Relaxed structures from a DFT study of Ti substituting for Ru at the Σ3 (111)[1-10] symmetric tilt grain boundary in CsCl-type RuAl

They can include metastable forms and reference structures, such as a clean host or a free molecule. Learned potentials proposed many of the starting structures, and made any amorphous part.

A bicrystal and its third vector (Al56Ru55Ti), relaxed in r2SCAN:
112
Lattice="8.4373 0 0 4.2186 7.3069 0 0 0 24.9828" pbc="T T T"
Ru 2.109 0 1.152
Ru 4.217 3.655 1.164
Ru 8.439 3.655 1.164
Ru 10.547 7.305 1.164
Al 2.109 2.432 1.958
Al 6.328 2.436 1.956
Al 4.222 6.091 1.958
Al 8.434 6.091 1.958
Ru 4.221 1.219 2.603
Ru 8.434 1.22 2.603
Ru 6.328 4.868 2.603
Ru 10.547 4.871 2.599
Al 2.109 0 3.742
Al 6.328 0 3.76
Al 4.219 3.653 3.76
Al 8.438 3.654 3.76
Ru 2.11 2.434 4.483
Ru 6.328 2.436 4.485
Ru 4.22 6.089 4.483
Ru 8.436 6.09 4.483
Al 4.225 1.221 5.364
Al 8.432 1.221 5.364
Al 6.328 4.864 5.364
Al 10.547 4.871 5.361
Ru 2.109 0 6.221
Ru 4.207 3.66 6.249
Ru 8.449 3.66 6.25
Ru 10.547 7.294 6.25
Al 2.11 2.428 7.117
Al 6.328 2.435 7.094
Al 4.225 6.093 7.117
Al 8.431 6.092 7.116
Ru 4.211 1.213 7.996
Ru 8.445 1.213 7.996
Ru 6.328 4.88 7.996
Ru 10.547 4.871 8.033
Al 2.109 0 8.675
Al 6.328 0.005 8.744
Al 4.223 3.65 8.744
Al 8.433 3.651 8.744
Ru 6.328 2.435 9.761
Ru 2.109 2.316 9.998
Ru 4.322 6.148 9.999
Ru 8.334 6.149 9.998
Al 4.338 1.287 10.484
Al 8.318 1.286 10.484
Al 6.329 4.733 10.484
Al 10.546 4.871 10.555
Ti 2.11 0 11.322
Ru 4.195 3.667 11.361
Ru 8.461 3.667 11.362
Ru 10.547 7.279 11.361
Al 6.328 2.435 12.408
Al 2.109 2.493 12.588
Al 4.169 6.06 12.588
Al 8.488 6.06 12.588
Ru 2.109 0 13.58
Ru 6.328 0.031 13.684
Ru 4.245 3.637 13.684
Ru 8.41 3.638 13.685
Al 4.183 1.197 14.443
Al 8.472 1.197 14.444
Al 6.327 4.912 14.444
Al 10.546 4.871 14.484
Ru 6.327 2.436 15.055
Ru 2.109 2.465 15.142
Ru 4.192 6.074 15.143
Ru 8.462 6.074 15.142
Al 2.109 0 16.2
Al 4.218 3.654 16.268
Al 8.438 3.654 16.268
Al 10.546 7.306 16.268
Ru 4.214 1.215 16.979
Ru 8.442 1.215 16.98
Ru 6.328 4.877 16.979
Ru 10.546 4.871 17.024
Al 2.109 2.433 17.868
Al 6.327 2.436 17.853
Al 4.221 6.09 17.868
Al 8.435 6.09 17.868
Ru 2.11 0 18.726
Ru 6.328 0.005 18.75
Ru 4.222 3.651 18.75
Ru 8.433 3.651 18.75
Al 4.216 1.216 19.616
Al 8.44 1.216 19.616
Al 6.328 4.874 19.616
Al 10.546 4.871 19.631
Ru 2.109 2.434 20.495
Ru 6.328 2.436 20.494
Ru 4.22 6.09 20.495
Ru 8.435 6.09 20.495
Al 2.109 0 21.22
Al 6.328 0.001 21.234
Al 4.219 3.653 21.234
Al 8.437 3.653 21.234
Ru 4.217 1.217 22.373
Ru 8.438 1.217 22.373
Ru 6.328 4.873 22.373
Ru 10.547 4.871 22.373
Al 2.109 2.438 23.025
Al 6.328 2.436 23.023
Al 4.217 6.088 23.025
Al 8.439 6.088 23.025
Ru 2.109 0 23.817
Ru 6.328 0 23.826
Ru 4.219 3.654 23.826
Ru 8.437 3.654 23.826
Al 4.22 1.219 24.979
Al 8.436 1.219 24.979
Al 6.328 4.87 24.979
Al 10.547 4.871 24.978

A bicrystal and its third vector (Al14Ru13Ti), relaxed in r2SCAN:
28
Lattice="4.2186 0 0.0001 2.1093 3.6535 0.0001 0.0004 0.0008 25.1264" pbc="T T T"
Ru 2.108 0.002 1.151
Al 2.108 2.438 1.943
Ru 4.218 1.22 2.586
Al 2.108 0.002 3.75
Ru 2.108 2.437 4.469
Al 4.218 1.22 5.333
Ru 2.108 0.002 6.253
Al 2.108 2.437 7.072
Ru 4.218 1.22 7.999
Al 2.108 0.002 8.729
Ru 2.108 2.438 10.192
Al 4.217 1.221 10.367
Ti 2.108 0.003 11.536
Al 2.108 2.44 12.822
Ru 2.108 0.005 13.76
Al 4.218 1.222 14.571
Ru 2.108 2.44 15.3
Al 2.108 0.004 16.373
Ru 4.218 1.222 17.133
Al 2.108 2.44 17.999
Ru 2.108 0.004 18.884
Al 4.218 1.222 19.752
Ru 2.108 2.44 20.625
Al 2.108 0.004 21.368
Ru 4.218 1.222 22.495
Al 2.109 2.44 23.162
Ru 2.109 0.004 23.961
Al 4.218 1.221 25.104
